Relaxed surfaces of HfSeO (P213)

Miller indices refer to the conventional cell with roughly a = 5.8 Å. A slab's termination, or an adsorbate's site, needn't be the most stable one. Unless it was free, the lattice is the bulk crystal's, which may come from another functional.

A (111) slab (16 Hf, 16 O and 16 Se atoms), relaxed in r2SCAN+rVV10 with the first 18 atoms held:
48
Lattice="8.1824 0 0 4.0912 7.0862 0 0 0 27.3284" pbc="T T F"
Hf 6.764 3.181 11.724
Hf 10.228 4.267 11.724
Hf 7.555 6.724 11.724
O 8.182 4.724 11.817
Se 4.091 2.362 12.057
Hf 0 0 12.748
O 2.046 0.24 13.147
O 6.952 1.651 13.147
O 3.276 5.195 13.147
Se 9.483 3.113 14.181
Se 6.137 4.403 14.181
Se 8.927 6.656 14.181
Hf 2.673 0.819 15.064
Hf 6.137 1.905 15.064
Hf 3.464 4.362 15.064
O 4.091 2.362 15.157
Se 0 0 15.397
Hf 8.182 4.724 16.088
Se 5.616 0.853 7.331
Se 2.022 1.796 7.331
Se 4.636 4.437 7.331
Se 8.182 4.724 8.098
Hf 7.639 1.993 8.503
Hf 10.82 5.619 8.503
Hf 6.089 6.561 8.503
O 0 0 8.661
Hf 4.091 2.362 9.283
O 3.325 0.44 9.797
O 6.139 2.66 9.797
O 2.81 3.987 9.797
Se 8.945 1.935 10.878
Se 5.386 5.458 10.878
Se 10.216 6.779 10.878
O 7.326 2.844 16.496
O 10.239 4.923 16.496
O 6.982 6.406 16.496
Se 5.398 0.656 17.44
Se 1.96 2.084 17.44
Se 4.916 4.347 17.44
Hf 7.412 1.974 18.413
Hf 10.95 5.432 18.413
Hf 6.186 6.766 18.413
O 0 0 18.825
Se 8.182 4.724 18.864
Hf 4.091 2.362 19.249
O 3.113 0.68 19.753
O 6.037 2.356 19.753
O 3.123 4.05 19.753

A (110) slab (12 Hf, 12 O and 12 Se atoms), relaxed in r2SCAN+rVV10:
36
Lattice="5.7859 0 0 0 8.1824 0 0 0 26.7179" pbc="T T F"
Se 4.949 6.479 7.406
Se 4.031 2.735 7.827
O 1.957 5.217 8.357
Hf 5.238 0.611 8.589
O 1.015 2.033 8.937
Hf 0.438 4.102 8.888
O 3.601 0.014 9.53
Hf 3.285 6.066 9.521
O 4.904 4.898 10.239
Hf 2.397 1.469 10.327
Se 0.911 7.435 10.369
Se 1.972 4.071 11.075
Se 4.88 2.039 11.521
Hf 5.353 4.732 12.315
Se 3.811 6.863 12.319
O 2.005 1.22 12.374
Hf 0.432 8.161 12.989
O 0.888 6.139 13.176
O 3.78 4.089 13.542
Hf 3.325 2.067 13.729
O 4.898 0.826 14.344
Se 0.918 3.365 14.399
Hf 2.46 5.496 14.403
Se 1.987 0.007 15.196
Se 4.865 6.157 15.643
Se 3.804 2.793 16.349
Hf 5.29 0.577 16.391
O 2.011 5.33 16.479
O 0.708 2.031 17.188
Hf 0.393 4.163 17.197
O 3.908 0.012 17.781
Hf 3.331 6.126 17.83
Hf 2.345 1.435 18.129
O 4.849 5.012 18.361
Se 1.139 7.493 18.891
Se 2.056 3.749 19.312

A (221) slab (24 Hf, 24 O and 24 Se atoms), relaxed in r2SCAN+rVV10 with the first 27 atoms held:
72
Lattice="8.1824 0 0 4.0912 12.2737 0 0 0 27.2905" pbc="T T F"
O 6.137 10.095 11.496
Se 1.301 0.867 11.708
Se 4.091 5.021 11.798
O 3.276 8.044 12.076
Hf 3.464 2.309 12.218
Se 8.927 9.731 12.673
O 4.091 0.41 12.852
Hf 10.228 12.219 12.887
O 6.952 4.634 13.04
Hf 8.182 2.937 13.105
Hf 6.764 11.174 13.183
Se 6.137 7.564 13.286
O 2.046 3.276 13.424
Se 9.483 6.322 13.637
Se 4.091 10.476 13.726
O 7.368 1.225 14.005
Hf 3.464 7.764 14.147
Se 4.836 2.913 14.601
Hf 6.137 5.4 14.816
O 4.091 5.865 14.781
Hf 8.182 8.392 15.034
O 6.952 10.089 14.969
Hf 2.673 4.355 15.111
Se 2.046 0.745 15.214
O 10.228 8.731 15.353
Se 9.483 11.777 15.566
Se 8.182 3.658 15.655
Se 1.662 3.22 7.447
Se 5.436 2.254 7.633
Se 4.629 11.117 8.554
Hf 7.489 3.351 8.694
Hf 1.924 1.206 9.155
O 2.93 5.774 9.229
Se 8.052 11.626 9.224
O 8.055 1.565 9.263
Hf 4.057 4.206 9.3
Se 10.159 8.934 9.309
Hf 6.603 0.095 9.396
O 6.112 4.737 9.479
Se 5.523 7.807 9.596
O 3.249 2.503 10.152
Hf 7.626 9.11 10.411
Se 8.895 4.261 10.784
Hf 10.318 6.742 10.803
O 8.235 7.17 10.84
Hf 4.11 9.683 11.086
O 11.001 11.425 11.138
Hf 6.738 5.773 11.22
Se 6.087 2.109 11.33
O 7.319 6.716 15.911
Hf 7.603 0.876 16.067
Se 4.891 8.378 16.449
Hf 6.2 10.91 16.734
O 2.835 3.285 16.947
Se 10.123 6.244 17.013
O 4.116 11.335 16.981
Hf 4.039 1.541 17.088
Hf 10.924 9.72 17.052
O 6.179 1.818 17.192
Se 5.32 4.941 17.341
Se 8.175 9.154 17.714
O 7.276 12.176 17.77
Hf 7.338 6.508 18.002
Hf 6.745 3.102 18.61
Hf 1.996 4.194 18.626
Hf 3.993 7.005 18.729
O 3.056 8.769 18.737
O 8.098 4.783 18.84
Se 0.694 1.738 18.93
O 5.935 7.142 19.212
Se 4.453 2.46 19.641
O 3.026 5.51 19.65

A (211) slab (20 Hf, 20 O and 20 Se atoms), relaxed in r2SCAN+rVV10 with the first 24 atoms held:
60
Lattice="8.1824 0 0 0 10.0214 0 0 0 28.1006" pbc="T T F"
O 4.091 4.508 11.713
O 2.86 1.168 11.944
Se 0.745 8.882 12.224
Hf 3.464 6.425 12.292
O 7.368 4.508 13.125
Se 5.392 2.201 13.405
Hf 0 6.425 13.379
Se 4.091 8.882 13.514
Hf 6.764 9.765 13.473
Hf 2.046 0.768 13.835
Se 2.046 3.418 13.835
O 2.046 6.518 13.835
O 0 1.168 14.075
O 6.952 7.849 14.306
Se 4.836 5.542 14.586
Hf 7.555 3.084 14.654
O 3.276 1.168 15.487
Hf 4.091 3.084 15.741
Hf 2.673 6.425 15.835
Se 1.301 8.882 15.767
Se 0 5.542 15.876
Se 6.137 0.077 16.197
O 6.137 3.178 16.197
Hf 6.137 7.449 16.197
Se 0.786 5.925 7.568
O 7.669 1.57 8.385
Se 5.376 8.627 8.394
Se 2.132 0.083 8.929
Hf 0.132 3.33 8.899
Hf 6.893 6.654 9.071
O 2.024 3.253 9.252
Hf 1.831 7.672 9.407
O 6.755 4.615 9.538
O 8.082 8.135 9.566
Hf 7.452 0.127 9.757
Se 4.894 2.15 9.781
O 3.35 7.795 10.754
Hf 4.109 9.812 10.978
Hf 2.735 3.04 11.069
Se 1.242 5.573 11.063
Se 8.168 2.263 11.268
O 6.129 9.852 11.423
Hf 6.097 4.073 11.481
Se 6.114 6.772 11.572
O 2.862 4.505 16.548
O 4.095 7.838 16.566
Se 0.793 2.232 16.821
Hf 3.358 9.774 17.013
O 7.456 7.876 17.68
Hf 6.857 3.058 18.168
Hf 2.033 4.052 18.3
Hf 0.049 9.785 18.303
Se 4.049 2.257 18.428
Se 5.506 5.503 18.41
O 2.034 9.85 18.455
Se 2.243 6.581 18.695
O 7.212 1.342 19.018
O 0.139 4.281 19.03
Hf 7.812 6.48 19.037
Se 7.866 8.396 20.625
